Relaxed structures: amorphous SiO2/HfO2 with an oxide layer of 75% Pb and 25% Nb

Each slab has the added oxide between SiO2 below and HfO2 above. Learned potentials melted, quenched and relaxed it. DFT then relaxed only its middle, for up to 12 steps.

A slab (Hf24Nb2O107Pb6Si24), relaxed in r2SCAN:
163
Lattice="10.5 0 0 0 10.5 0 0 0 30" pbc="T T F"
O 2.688 8.373 5.354
O 5.634 8.903 5.394
O 8.114 7.74 5.451
O 8.917 5.226 5.686
O 0.233 7.231 5.676
O 9.83 2.774 5.899
O 2.514 5.866 6.024
O 7.098 3.295 6.103
Si 9.237 6.753 6.114
Si 4.132 8.754 6.056
O 1.936 1.716 6.175
Si 1.753 7.309 6.202
Si 7.04 8.724 6.198
O 4.945 4.82 6.345
O 4.581 2.198 6.364
Si 8.638 3.799 6.4
O 7.721 10.191 6.417
Si 0.407 1.832 6.726
O 3.812 10.216 6.664
O 10.269 0.332 6.77
Si 5.612 3.394 6.768
Si 3.354 1.25 6.875
Si 3.883 5.871 6.919
O 4.424 7.41 6.944
Si 8.854 0.055 7.53
O 9.16 6.843 7.737
O 6.888 8.104 7.72
O 1.863 7.658 7.821
O 8.757 3.938 8.027
O 0.353 2.418 8.264
O 3.043 1.366 8.444
O 8.46 1.379 8.38
O 5.71 3.415 8.372
O 3.432 5.638 8.474
Si 8.254 7.881 8.592
O 9.001 9.326 8.574
Si 9.342 2.672 8.858
Si 2.546 6.866 9.099
O 3.775 7.829 9.599
Si 3.29 1.064 9.999
Si 5.462 3.281 9.978
O 7.92 7.436 10.079
O 4.298 2.248 10.371
O 9.405 2.984 10.426
O 1.65 6.595 10.411
O 3.996 10.204 10.496
O 6.834 2.688 10.552
O 1.83 1.162 10.746
O 5.096 4.571 10.913
Si 4.205 8.653 10.902
O 5.768 8.422 11.343
O 8.353 0.832 11.421
Si 8.185 2.434 11.361
Si 7.311 7.891 11.508
Si 2.149 6.82 11.988
O 3.136 8.152 12.052
O 8.345 8.927 12.217
Si 1.397 0.951 12.291
O 3.083 5.532 12.344
Si 4.414 4.64 12.399
O 7.388 6.539 12.392
O 0.11 0.011 12.52
Si 8.925 10.391 12.604
O 8.241 3.116 12.801
O 3.984 3.14 12.895
O 0.893 6.872 12.974
O 2.824 0.572 13.076
O 1.372 2.404 13.165
Pb 9.991 4.714 13.536
O 5.479 5.171 13.504
Si 2.977 2.132 13.647
Si 6.794 6.069 13.83
O 8.46 0.398 14.041
Pb 7.099 2.132 14.505
O 7.92 5.259 14.644
O 6.428 7.439 14.677
O 3.385 2.071 15.186
Pb 0.722 7.703 15.189
O 9.057 8.508 15.592
O 3.201 4.972 15.812
Pb 10.419 1.107 15.893
O 8.689 2.98 15.855
O 10.296 5.711 15.875
Nb 7.426 8.083 16.201
Nb 3.274 3.468 16.62
Hf 8.79 4.725 16.711
O 1.238 9.896 16.682
Pb 3.489 10.226 16.702
O 1.391 2.717 16.766
O 6.392 9.426 16.888
O 7.365 6.289 16.995
O 5.071 3.179 17.232
O 10.17 4.26 18.303
Pb 1.168 6.209 18.283
O 10.268 1.019 18.431
O 2.754 8.606 18.407
O 2.631 4.037 18.489
O 7.649 4.302 18.522
O 10.456 8.122 18.533
O 5.031 0.812 18.574
O 2.396 1.006 18.632
O 7.772 8.114 18.629
O 7.501 1.034 18.706
Hf 1.023 2.65 18.816
Hf 1.023 9.796 18.772
Hf 6.179 2.669 18.888
Hf 6.578 6.241 18.884
O 5.254 7.73 19.037
Hf 6.333 9.736 19.011
O 5.226 4.906 19.354
Hf 9.16 8.006 20.127
Hf 3.608 8.137 20.139
Hf 3.695 0.932 20.188
Hf 8.932 1.012 20.152
Hf 3.583 4.338 20.239
Hf 9.006 4.406 20.153
O 10.082 6.152 20.198
O 4.818 2.63 20.362
O 10.115 2.716 20.371
O 10.111 9.824 20.355
O 2.755 6.246 20.498
O 4.864 9.742 20.485
O 2.267 2.697 20.634
O 7.55 2.77 20.634
O 7.561 6.2 20.597
O 2.278 9.74 20.63
O 7.594 9.754 20.634
O 3.499 0.977 22.3
O 8.748 0.979 22.299
O 3.494 4.487 22.297
O 8.745 4.479 22.299
O 3.501 7.979 22.297
O 8.749 7.982 22.297
O 0.973 0.981 22.494
O 6.223 0.98 22.491
O 0.969 4.48 22.494
O 6.219 4.481 22.493
O 0.975 7.982 22.489
O 6.224 7.982 22.496
Hf 2.085 2.731 22.784
Hf 7.337 2.731 22.783
Hf 2.088 6.232 22.781
Hf 7.336 6.231 22.782
Hf 2.092 9.732 22.783
Hf 7.341 9.731 22.784
Hf 4.756 0.979 23.881
Hf 10.004 0.978 23.883
Hf 4.749 4.481 23.881
Hf 9.999 4.479 23.883
Hf 4.753 7.98 23.883
Hf 10.006 7.981 23.878
O 0.649 2.73 24.31
O 3.459 2.736 24.252
O 5.899 2.729 24.306
O 8.708 2.731 24.256
O 0.65 6.231 24.304
O 3.457 6.234 24.258
O 5.898 6.229 24.307
O 8.709 6.234 24.253
O 0.656 9.729 24.306
O 3.465 9.73 24.257
O 5.906 9.732 24.308
O 8.715 9.732 24.256

A slab (Hf24Nb2O107Pb6Si24), relaxed in r2SCAN:
163
Lattice="10.5 0 0 0 10.5 0 0 0 30" pbc="T T F"
O 8.064 9.692 5.329
O 6.904 7.275 5.571
O 8.141 2.042 5.771
O 1.685 6.778 5.84
O 9.667 7.594 5.845
O 1.143 9.414 5.834
O 4.306 6.373 5.967
Si 8.178 8.204 6.035
O 1.596 1.596 6.148
O 2.412 4.269 6.208
Si 8.206 0.493 6.324
Si 0.683 7.931 6.368
O 10.346 3.455 6.523
Si 2.838 5.842 6.494
Si 5.647 7.048 6.623
Si 0.858 0.258 6.716
O 9.749 0.4 6.838
Si 1.409 3.101 6.781
Si 8.802 3.103 6.847
O 8.108 4.556 7.022
O 6.993 0.261 7.419
O 5.395 8.51 7.352
O 7.948 8.412 7.655
O 6.148 6.028 7.771
O 0.767 7.976 7.998
O 2.857 6.079 8.088
Si 6.639 9.309 8.087
O 8.52 2.298 8.244
O 1.36 10.481 8.239
Si 7.375 5.182 8.339
O 1.627 2.932 8.368
O 0.426 5.253 8.973
Si 0.899 9.18 9.089
O 6.852 3.969 9.273
Si 1.875 5.653 9.312
Si 7.679 2.621 9.552
O 7.982 6.142 9.552
O 9.923 9.225 9.749
O 6.415 9.409 9.703
Si 1.968 3.112 9.902
O 6.685 1.441 9.988
O 2.828 4.452 10.053
O 1.928 9.249 10.361
O 2.784 1.869 10.622
O 1.997 6.72 10.571
Si 6.827 0.052 10.783
O 8.709 2.812 10.772
O 0.695 3.263 10.915
Si 7.803 6.356 11.138
Si 9.375 9.077 11.245
O 8.281 10.245 11.417
O 8.702 7.642 11.582
O 6.279 6.568 11.739
O 8.284 5.09 12.048
Si 1.705 9.293 11.955
O 5.959 0.256 12.145
Si 2.323 6.397 12.089
Si 2.908 1.647 12.21
Si 8.437 3.492 12.187
O 0.107 9.383 12.275
Si 0.809 3.692 12.444
O 3.813 5.902 12.442
O 2.54 0.078 12.564
O 7.107 2.732 12.745
O 1.294 5.246 12.732
O 2.226 7.938 12.748
O 4.376 2.109 12.768
Si 5.933 1.629 13.044
Si 5.297 6.225 12.982
O 1.897 2.631 13.08
O 9.818 3.387 13.11
O 5.721 5.075 14.074
O 5.214 7.408 14.125
O 6.011 1.361 14.622
Pb 3.768 9.002 14.94
Pb 9.235 6.142 15.266
Pb 4.057 2.369 15.538
O 1.943 7.575 15.744
O 1.24 10.385 15.748
Nb 5.515 6.061 15.822
Pb 10.455 2.236 15.888
O 7.244 6.363 16.14
Pb 7.011 10.268 16.166
O 9.716 4.408 16.626
O 4.6 4.531 16.584
Pb 1.791 5.446 16.559
O 4.595 7.567 16.585
O 4.589 0.573 16.725
O 8.944 0.848 16.678
O 9.859 7.937 16.701
Nb 1.069 8.931 16.742
O 2.585 9.013 18.052
O 0.319 2.421 18.336
O 3.066 2.605 18.306
O 3.034 5.964 18.396
O 0.442 6.061 18.429
O 8.13 9.492 18.447
O 5.588 2.574 18.524
O 5.567 6.041 18.514
O 8.363 6.056 18.541
O 0.191 9.585 18.498
O 8.32 2.602 18.568
O 5.309 9.5 18.635
Hf 4.35 0.928 18.676
Hf 9.447 4.306 18.714
Hf 4.252 7.717 18.721
Hf 9.325 0.807 18.755
Hf 4.31 4.264 18.771
Hf 9.361 7.785 18.797
O 2.724 0.647 19.92
Hf 1.62 2.48 19.899
Hf 1.671 5.988 20.037
Hf 6.906 6.042 20.047
Hf 1.594 9.46 20.007
Hf 6.784 9.517 20.046
Hf 6.92 2.577 20.062
O 7.956 0.76 20.249
O 2.772 4.234 20.197
O 2.782 7.764 20.232
O 8.01 4.325 20.295
O 7.967 7.812 20.309
O 0.22 0.788 20.429
O 0.245 4.24 20.364
O 0.199 7.773 20.411
O 5.463 0.816 20.46
O 5.477 4.292 20.465
O 5.45 7.736 20.465
O 1.353 2.524 22.123
O 6.608 2.521 22.131
O 1.357 6.019 22.123
O 6.608 6.014 22.128
O 1.353 9.517 22.122
O 6.602 9.523 22.13
O 4.078 2.52 22.316
O 9.329 2.524 22.327
O 4.081 6.02 22.324
O 9.329 6.023 22.319
O 4.076 9.523 22.325
O 9.322 9.52 22.314
Hf 5.193 0.772 22.614
Hf 10.438 0.77 22.603
Hf 5.195 4.269 22.611
Hf 10.444 4.274 22.608
Hf 5.191 7.771 22.611
Hf 10.442 7.774 22.604
Hf 2.605 2.519 23.707
Hf 7.856 2.521 23.717
Hf 2.605 6.019 23.71
Hf 7.858 6.02 23.712
Hf 2.602 9.52 23.709
Hf 7.856 9.519 23.711
O 1.306 0.77 24.075
O 3.747 0.774 24.135
O 6.559 0.774 24.09
O 9.001 0.766 24.131
O 1.307 4.275 24.085
O 3.749 4.266 24.13
O 6.559 4.27 24.089
O 9.003 4.275 24.136
O 1.309 7.772 24.079
O 3.75 7.769 24.135
O 6.562 7.77 24.081
O 9.004 7.773 24.132

A slab (Hf24Nb2O107Pb6Si24), relaxed in r2SCAN:
163
Lattice="10.5 0 0 0 10.5 0 0 0 30" pbc="T T F"
O 3.106 8.949 5.327
O 0.48 10.253 5.356
O 5.95 8.423 5.478
O 4.925 0.256 5.807
O 8.492 9.428 5.915
Si 4.584 9.181 6.005
Si 1.683 9.349 6.05
O 8.967 1.576 6.056
Si 9.61 0.079 6.234
O 7.892 6.78 6.153
Si 7.364 8.308 6.322
O 0.907 7.991 6.443
O 6.48 2.259 6.57
O 8.209 4.13 6.746
O 10.202 5.732 6.865
Si 5.309 1.259 7.011
Si 8.014 2.541 6.978
Si 8.597 5.654 7.097
O 3.987 2.076 7.38
O 2.145 10.183 7.362
Si 0.682 6.831 7.521
O 4.511 8.769 7.599
O 10.131 0.107 7.792
O 2.105 6.207 7.893
O 7.072 8.589 7.905
O 5.833 0.377 8.274
O 1.533 2.036 8.34
Si 1.116 0.447 8.355
Si 5.747 9.278 8.544
O 8.243 2.182 8.55
Si 3.064 2.583 8.578
O 3.358 4.165 8.646
O 8.265 6.064 8.647
O 0.012 7.313 8.926
Si 2.675 5.5 9.213
O 1.06 10.498 9.91
O 3.601 1.849 9.951
Si 7.79 2.761 10.013
O 5.631 8.949 10.085
O 7.484 4.31 10.151
O 1.461 4.914 10.179
Si 7.983 5.823 10.192
O 3.644 6.319 10.18
O 6.476 2.029 10.58
Si 0.016 7.3 10.582
Pb 8.229 9.792 10.656
O 6.731 6.684 10.776
O 0.874 2.458 10.871
O 9.427 6.05 10.937
O 8.939 2.482 11.127
O 1.555 7.425 11.171
Si 1.009 0.896 11.263
O 9.776 8.527 11.251
Si 1.447 3.869 11.441
Si 5.866 7.948 11.371
Si 3.511 1.918 11.586
Si 3.058 6.895 11.625
O 2.985 3.439 11.877
O 4.381 7.809 11.998
O 2.413 0.782 12.053
O 10.178 0.52 12.153
Si 6.361 2.11 12.24
O 6.885 8.711 12.346
O 4.841 1.585 12.434
Si 9.004 1.62 12.489
O 7.53 0.909 12.627
O 0.681 4.387 12.738
O 2.845 5.989 12.899
O 6.862 3.403 12.971
Pb 8.816 4.781 13.755
O 9.396 2.366 13.861
Hf 2.072 4.8 14.35
O 2.566 2.92 14.642
Pb 6.824 9.144 14.667
Pb 0.073 8.722 14.859
O 0.749 0.972 15.045
O 8.891 10.495 15.061
Si 9.68 1.387 15.219
O 8.46 7.745 15.286
O 0.421 4.989 15.398
Si 1.971 1.856 15.702
O 3.273 5.697 15.734
O 3.658 8.533 15.934
O 8.411 4.903 16.082
O 6.046 7.016 16.084
O 3.101 0.878 16.263
O 9.271 2.319 16.445
Nb 4.275 6.947 16.71
Nb 7.946 6.526 16.806
O 1.057 8.774 16.829
O 1.273 2.684 16.914
Hf 10.289 4.089 17.174
Pb 7.38 0.95 17.438
Hf 2.983 9.788 17.462
O 9.468 6.965 17.826
Pb 3.314 3.561 17.948
O 4.362 5.72 18.271
O 9.241 10.294 18.29
O 7.046 6.019 18.37
O 3.992 8.202 18.359
O 1.239 4.811 18.452
O 6.91 9.313 18.498
Hf 0.068 8.74 18.601
O 4.557 0.279 18.677
O 8.935 4.193 18.679
O 1.525 10.282 18.767
O 7.745 1.653 19.572
O 1.265 7.544 19.649
Hf 5.418 8.926 19.62
O 5.18 3.316 19.695
O 2.804 2.311 19.852
Hf 8.211 6.375 20.036
O 8.913 8.199 20.016
Hf 5.136 5.323 20.07
Hf 8.336 10.175 20.099
Hf 1.348 5.747 20.218
Hf 4.577 1.465 20.317
Hf 8.694 3.223 20.343
O 6.174 7.214 20.327
Hf 1.358 1.012 20.382
O 10.452 2.455 20.386
O 7.045 4.78 20.83
O 3.22 5.188 20.785
O 9.938 5.232 20.811
O 10.228 10.242 20.834
O 6.377 10.272 20.863
O 3.202 10.481 20.916
O 1.401 1.1 22.473
O 4.902 1.1 22.477
O 8.402 1.101 22.476
O 4.902 6.348 22.479
O 1.403 6.352 22.482
O 8.406 6.352 22.479
O 1.406 3.825 22.671
O 4.904 3.821 22.673
O 8.405 3.825 22.676
O 1.405 9.073 22.674
O 4.906 9.071 22.671
O 8.404 9.073 22.673
Hf 3.155 4.938 22.962
Hf 6.655 4.937 22.961
Hf 10.155 4.94 22.964
Hf 3.156 10.186 22.956
Hf 6.656 10.188 22.96
Hf 10.154 10.188 22.957
Hf 1.405 2.35 24.059
Hf 4.904 2.349 24.062
Hf 8.405 2.349 24.062
Hf 1.404 7.602 24.067
Hf 4.904 7.6 24.063
Hf 8.404 7.601 24.064
O 3.154 1.054 24.427
O 6.655 1.054 24.434
O 10.154 1.055 24.429
O 3.156 6.305 24.435
O 6.655 6.305 24.432
O 10.153 6.306 24.438
O 3.154 3.496 24.487
O 6.653 3.495 24.488
O 10.157 3.495 24.486
O 3.156 8.747 24.487
O 6.653 8.746 24.487
O 10.154 8.748 24.486

A slab (Hf24Nb2O107Pb6Si24), relaxed in r2SCAN:
163
Lattice="10.5 0 0 0 10.5 0 0 0 30" pbc="T T F"
O 5.563 3.87 5.337
O 8.309 4.967 5.351
O 2.836 3.386 5.571
O 0.028 6.51 5.611
O 0.514 9.245 5.726
O 0.252 3.848 5.835
O 1.137 1.319 6.029
Si 7.028 4.199 6.039
Si 9.777 5.136 6.073
O 6.629 0.207 6.231
O 7.637 2.713 6.247
Si 4.324 3.213 6.213
O 9.182 0.542 6.25
O 4.456 1.588 6.342
Si 1.472 2.885 6.308
Si 0.607 7.782 6.441
O 4.326 9.26 6.39
Si 0.201 0.11 6.562
Si 7.81 1.194 6.747
Si 5.103 0.162 6.783
O 2.194 7.564 6.759
O 6.644 5.121 7.334
Si 3.623 8.075 7.33
O 4.559 6.758 7.543
O 4.365 4.037 7.636
O 9.522 5.233 7.66
O 10.154 7.907 7.764
O 1.792 2.909 7.899
Si 5.218 5.362 8.102
O 0.399 10.289 8.183
O 7.838 1.337 8.349
O 5.194 0.178 8.391
O 3.38 8.829 8.755
Si 10.381 8.952 8.996
O 10.012 2.994 9.108
Si 9.353 4.626 9.104
Si 1.235 2.735 9.415
Si 8.418 2.333 9.452
O 7.926 3.91 9.466
O 8.881 9.039 9.589
O 5.193 5.312 9.71
Si 4.731 9.611 9.665
O 6.16 8.746 9.757
O 1.605 4.08 10.219
O 10.075 5.566 10.153
O 0.973 8.809 10.168
O 1.375 1.445 10.281
O 2.172 6.599 10.375
Si 7.591 8.651 10.498
O 4.948 0.321 10.828
O 8.476 1.603 10.83
O 5.63 2.885 10.8
Si 1.096 5.484 10.844
Si 2.293 8.146 10.9
O 7.719 7.122 11.041
O 3.837 8.719 10.984
Si 5.189 4.433 11.072
Si 5.319 1.573 11.722
O 7.718 9.686 11.749
O 3.776 4.355 11.882
O 6.271 5.12 12.044
Si 8.109 0.707 12.155
Pb 1.116 0.739 12.421
O 0.82 5.644 12.406
Si 7.214 6.369 12.4
O 1.942 8.317 12.485
O 6.649 1.293 12.673
O 4.097 1.895 12.734
O 9.332 0.896 13.138
O 1.737 2.907 13.091
Si 3.302 3.297 13.072
O 8.422 5.895 13.365
O 6.522 7.465 13.395
Pb 4.575 8.751 13.407
Pb 10.174 3.963 13.777
O 9.896 8.184 13.873
Hf 1.21 7.148 13.981
O 3.371 6.94 14.296
O 3.862 3.9 14.469
Nb 8.397 7.522 14.685
O 1.045 5.284 14.862
Nb 3.83 5.532 15.507
Pb 7.07 0.714 15.555
O 7.472 8.925 15.55
O 4.848 0.406 15.653
O 1.204 7.65 15.893
O 9.167 6.568 16.015
O 5.403 6.011 16.146
O 9.899 3.973 16.802
Hf 0.5 5.696 16.782
O 2.67 5.535 16.96
Si 4.478 1.153 17.053
O 3.165 2.094 17.268
O 5.83 2.072 17.347
Pb 6.32 8.099 17.826
Pb 2.406 8.302 17.759
O 4.412 10.484 18.222
O 0.497 7.042 18.413
O 7.771 4.51 18.649
O 0.977 4.584 18.637
O 8.17 7.125 18.567
O 0.759 9.675 18.627
O 7.991 9.72 18.589
Hf 9.612 3.438 18.698
Hf 2.513 3.15 18.877
O 4.408 4.082 18.873
Hf 6.302 3.167 19.011
Hf 9.598 8.462 19.095
O 8.202 2.031 19.152
O 0.589 2.08 19.159
O 5.918 6.761 19.841
O 2.754 6.803 19.908
O 2.882 1.608 20.088
Hf 7.824 5.893 20.146
Hf 4.389 0.193 20.217
Hf 1.087 0.394 20.159
Hf 7.67 0.367 20.165
O 5.91 1.595 20.19
Hf 4.34 5.624 20.24
Hf 0.933 5.918 20.213
O 9.64 4.505 20.529
O 9.676 7.128 20.61
O 9.623 9.978 20.633
O 2.527 4.365 20.696
O 6.213 4.397 20.735
O 2.659 9.646 20.676
O 6.097 9.603 20.671
O 0.872 0.355 22.317
O 4.377 0.352 22.316
O 7.876 0.356 22.317
O 0.881 5.605 22.33
O 4.38 5.604 22.33
O 7.883 5.61 22.336
O 0.876 3.078 22.521
O 4.379 3.077 22.518
O 7.879 3.082 22.525
O 0.881 8.325 22.514
O 4.379 8.323 22.514
O 7.88 8.328 22.522
Hf 2.629 4.193 22.81
Hf 6.129 4.196 22.815
Hf 9.629 4.196 22.818
Hf 2.63 9.442 22.796
Hf 6.128 9.441 22.8
Hf 9.631 9.444 22.798
Hf 0.876 1.603 23.905
Hf 4.377 1.603 23.903
Hf 7.876 1.603 23.906
Hf 0.882 6.859 23.912
Hf 4.38 6.857 23.913
Hf 7.882 6.86 23.918
O 2.627 0.31 24.268
O 6.126 0.309 24.273
O 9.624 0.309 24.273
O 9.627 2.75 24.339
O 2.627 2.751 24.334
O 6.126 2.751 24.337
O 2.632 5.562 24.285
O 6.13 5.562 24.29
O 9.637 5.563 24.293
O 2.63 8.007 24.333
O 6.128 8.005 24.334
O 9.634 8.006 24.332

A slab (Hf24Nb2O107Pb6Si24), relaxed in r2SCAN:
163
Lattice="10.5 0 0 0 10.5 0 0 0 30" pbc="T T F"
O 8.124 0.929 5.407
O 9.106 3.44 5.608
O 7.974 6.078 5.551
O 7.489 8.835 5.625
O 5.513 0.102 5.721
O 0.269 1.223 5.679
Si 9.298 1.867 6.045
Si 7.098 10.354 6.069
O 2.879 0.58 6.22
O 4.642 2.486 6.312
Si 8.251 4.642 6.33
O 5.643 7.14 6.345
Si 7.268 7.373 6.305
O 6.774 4.021 6.53
O 1.047 9.253 6.484
Si 1.318 0.357 6.6
Si 4.408 0.924 6.604
O 4.247 4.987 6.567
O 2.831 7.26 6.664
Si 5.257 3.793 6.999
Si 4.265 6.544 6.987
Si 1.547 7.996 7.39
O 7.22 0.104 7.681
O 9.171 1.807 7.666
O 9.016 5.047 7.719
O 0.276 7.023 7.673
O 8.074 7.434 7.738
O 1.049 0.831 8.137
O 4.71 0.629 8.194
Si 9.333 6.546 8.293
O 5.75 8.758 8.498
O 5.366 3.629 8.611
O 4.401 6.579 8.609
Si 6.03 10.327 8.735
Si 10.263 1.562 8.818
O 2.059 8.61 8.798
O 2.837 3.448 9.171
O 0.223 3.019 9.363
Si 5.188 7.656 9.538
Si 4.303 3.383 9.805
O 9.316 6.435 9.894
O 9.641 0.641 10.016
O 6.512 0.447 10.109
Si 1.504 3.674 10.1
O 1.436 5.32 10.234
Si 2.611 8.861 10.29
O 4.118 8.351 10.496
O 6.353 7.306 10.604
O 4.289 2.041 10.725
O 4.532 4.656 10.775
O 2.71 10.395 10.808
O 9.451 8.667 11.083
O 1.778 7.859 11.234
Si 9.352 7.084 11.365
Si 9.435 10.262 11.384
Si 1.584 6.285 11.517
O 1.642 3.062 11.569
Si 3.734 0.839 11.664
Si 6.574 0.755 11.696
O 7.988 0.076 12.108
O 5.132 0.154 12.207
O 6.647 2.296 12.218
O 0.094 6.377 12.22
Si 6.519 7.195 12.235
Si 4.326 5.053 12.307
O 8.088 6.767 12.319
O 0.116 0.037 12.417
O 2.819 5.733 12.472
O 5.449 6.105 12.72
O 2.993 1.183 13.087
Pb 0.747 1.886 13.179
O 4.635 3.778 13.248
O 6.23 8.375 13.306
Si 6.124 3.072 13.575
O 7.237 4.107 14.049
O 5.745 1.967 14.707
Pb 1.627 4.561 14.741
Hf 3.844 1.2 14.987
Pb 9.884 7.63 14.968
O 7.718 7.204 15.174
Nb 6.026 8.216 15.276
O 5.116 9.954 15.415
O 3.066 2.991 15.542
O 9.957 5.491 15.702
O 2.382 0.139 15.909
O 5.049 6.791 15.856
Pb 7.467 5.102 15.953
O 0.858 3.488 16.74
O 2.331 5.742 16.697
Pb 6.455 0.796 16.922
O 6.842 8.796 17.004
O 4.264 1.471 17.117
O 10.357 7.583 17.248
O 3.484 8.377 17.273
Hf 0.371 5.551 17.53
Hf 2.842 3.142 17.578
Nb 3.801 6.648 17.722
Hf 3.078 10.289 17.673
Pb 9.765 2.469 17.919
O 4.35 4.524 18.065
O 9.192 4.659 18.447
O 2.214 1.509 18.703
O 5.175 10.067 18.729
O 5.5 6.848 18.811
O 1.353 9.616 18.765
O 8.591 9.812 18.784
O 1.586 4.295 18.873
Hf 6.673 8.499 18.955
Hf 10.13 8.482 19.001
O 2.803 6.71 19.275
O 8.251 7.348 19.596
O 0.166 6.633 19.651
O 7.105 1.614 19.892
O 4.671 2.519 19.871
Hf 5.086 4.402 19.94
O 10.236 1.623 20.03
Hf 1.461 0.459 20.313
Hf 8.758 5.499 20.272
Hf 8.576 0.512 20.426
Hf 5.256 0.704 20.403
Hf 1.66 5.469 20.438
O 6.979 4.607 20.709
O 6.815 9.677 20.841
O 3.365 10.314 20.795
O 10.375 9.631 20.872
O 10.376 4.518 20.983
O 3.423 4.602 20.96
O 1.642 0.506 22.534
O 5.142 0.513 22.53
O 8.642 0.513 22.532
O 1.646 5.756 22.537
O 5.143 5.765 22.535
O 8.642 5.766 22.538
O 1.644 3.23 22.728
O 5.143 3.239 22.731
O 8.646 3.24 22.725
O 1.643 8.48 22.719
O 5.144 8.487 22.733
O 8.642 8.487 22.731
Hf 3.393 4.352 23.02
Hf 6.894 4.356 23.016
Hf 10.397 4.354 23.019
Hf 3.392 9.601 23.012
Hf 6.892 9.604 23.018
Hf 10.394 9.603 23.013
Hf 1.642 1.763 24.119
Hf 5.142 1.766 24.116
Hf 8.643 1.769 24.115
Hf 1.643 7.018 24.117
Hf 5.142 7.016 24.121
Hf 8.642 7.019 24.122
O 3.392 0.471 24.484
O 6.89 0.475 24.487
O 10.392 0.473 24.486
O 3.391 2.912 24.548
O 6.895 2.916 24.54
O 10.393 2.915 24.545
O 3.396 5.723 24.491
O 6.891 5.725 24.49
O 10.393 5.725 24.49
O 3.388 8.165 24.543
O 6.893 8.167 24.549
O 10.397 8.167 24.542

A slab (Hf24Nb2O107Pb6Si24), relaxed in r2SCAN:
163
Lattice="10.5 0 0 0 10.5 0 0 0 30" pbc="T T F"
O 4.651 5.591 5.423
O 7.371 4.934 5.451
O 6.246 7.569 5.638
O 1.428 1.684 5.698
O 9.384 2.866 5.693
O 2.756 3.813 5.659
Si 6.162 5.963 5.94
O 9.777 0.232 5.963
O 4.251 1.66 6.125
Si 3.29 5.213 6.242
Si 10.389 1.69 6.267
Si 2.782 2.344 6.347
O 6.855 2.518 6.303
Si 8.045 3.649 6.279
O 2.093 6.323 6.254
O 6.211 10.37 6.264
O 8.3 8.687 6.411
O 0.492 8.458 6.601
Si 6.706 8.83 6.584
Si 5.757 1.38 6.738
Si 9.676 9.382 6.847
Si 1.117 7.121 7.293
O 6.214 5.723 7.546
O 8.59 4.231 7.719
O 3.717 4.89 7.772
O 10.267 6.33 7.779
O 10.495 1.789 7.898
O 2.528 2.356 7.966
O 6.161 8.542 8.081
O 5.701 1.542 8.351
O 9.468 9.701 8.417
Si 9.78 4.975 8.545
O 0.676 4.146 8.583
Si 5.046 5.304 8.578
O 2.06 7.514 8.564
Si 1.121 2.605 8.74
O 3.763 9.145 9.331
O 4.851 6.687 9.447
Si 5.179 8.302 9.358
O 5.503 4.015 9.451
Si 5.594 2.401 9.71
Si 2.31 8.55 9.763
O 9.339 5.323 10.031
O 1.085 9.637 9.964
Si 9.929 9.731 9.955
O 1.534 2.22 10.252
O 4.281 1.919 10.514
O 6.979 2.033 10.478
O 9.378 0.66 10.554
O 5.841 8.865 10.735
O 9.435 8.424 10.816
O 2.387 7.719 11.141
Si 8.378 1.79 11.237
Si 2.837 2.073 11.261
O 9.049 3.257 11.486
Si 9.735 4.737 11.49
O 0.766 4.453 11.838
O 7.284 7.143 11.878
Si 8.832 7.545 12.092
O 2.572 0.797 12.194
O 3.044 3.433 12.158
Si 6.03 8.105 12.176
O 9.437 6.049 12.414
O 4.701 7.212 12.43
Si 3.095 7.38 12.571
O 8.081 1.177 12.695
Si 1.982 4.434 12.901
O 2.569 5.939 13.067
Pb 1.002 10.021 13.117
O 9.039 8.505 13.358
O 2.768 8.628 13.545
O 6.296 9.029 13.483
Pb 4.497 10.49 13.888
Si 8.568 1.767 14.124
O 10.219 1.873 14.139
O 1.689 3.88 14.376
O 7.932 3.18 14.482
Nb 8.045 8.747 15.112
O 8.117 0.596 15.18
Pb 4.231 3.442 15.236
O 7.33 7.092 15.347
O 2.595 1.592 15.469
Nb 0.824 2.37 15.668
O 5.368 1.502 15.775
Pb 8.491 4.828 15.864
O 9.628 8.696 15.936
O 3.952 9.641 16.019
Pb 5.001 7.66 16.282
O 6.855 9.423 16.632
O 0.188 1.066 16.686
Hf 7.04 1.145 16.835
O 0.163 3.805 16.781
Hf 3.749 0.787 17.07
O 3.695 3.015 17.342
O 7.312 3.114 17.276
Pb 0.075 9.412 17.921
O 5.503 0.537 18.316
O 2.391 0.376 18.426
O 8.295 0.386 18.399
O 5.581 7.752 18.408
O 8.836 5.409 18.624
O 8.72 8.158 18.64
O 1.916 5.477 18.654
Hf 0.147 4.284 18.837
O 5.365 4.935 18.846
Hf 7.039 9.081 18.858
Hf 3.43 4.057 19.039
Hf 7.285 4.043 19.129
O 1.548 2.972 19.409
O 9.218 2.977 19.458
O 3.869 2.448 20.138
Hf 2.035 1.167 20.193
Hf 8.72 1.233 20.203
O 6.868 2.422 20.209
Hf 5.295 6.624 20.175
Hf 8.92 6.802 20.204
O 3.589 7.678 20.189
O 0.242 7.779 20.21
Hf 5.299 1.092 20.309
Hf 1.905 6.713 20.33
O 0.103 0.438 20.506
O 7.034 7.756 20.463
O 7.068 10.386 20.649
O 0.09 5.248 20.68
O 7.206 5.264 20.737
O 3.579 5.202 20.761
O 3.647 10.493 20.793
O 1.867 1.165 22.376
O 5.362 1.163 22.37
O 8.871 1.166 22.368
O 1.868 6.413 22.372
O 5.365 6.414 22.372
O 8.868 6.417 22.37
O 1.866 3.891 22.566
O 5.363 3.893 22.561
O 8.864 3.894 22.563
O 1.868 9.14 22.564
O 5.364 9.142 22.568
O 8.867 9.146 22.564
Hf 0.115 5.011 22.856
Hf 3.614 5.012 22.857
Hf 7.114 5.011 22.855
Hf 0.119 10.262 22.857
Hf 3.615 10.261 22.861
Hf 7.115 10.26 22.855
Hf 1.865 2.427 23.958
Hf 5.363 2.426 23.951
Hf 8.865 2.425 23.951
Hf 1.866 7.676 23.955
Hf 5.365 7.675 23.956
Hf 8.867 7.678 23.952
O 0.115 1.137 24.327
O 3.616 1.138 24.33
O 7.116 1.136 24.321
O 0.116 6.388 24.324
O 3.615 6.386 24.327
O 7.117 6.387 24.324
O 0.113 3.578 24.381
O 3.615 3.579 24.383
O 7.112 3.576 24.377
O 0.116 8.829 24.382
O 3.614 8.828 24.388
O 7.116 8.827 24.381
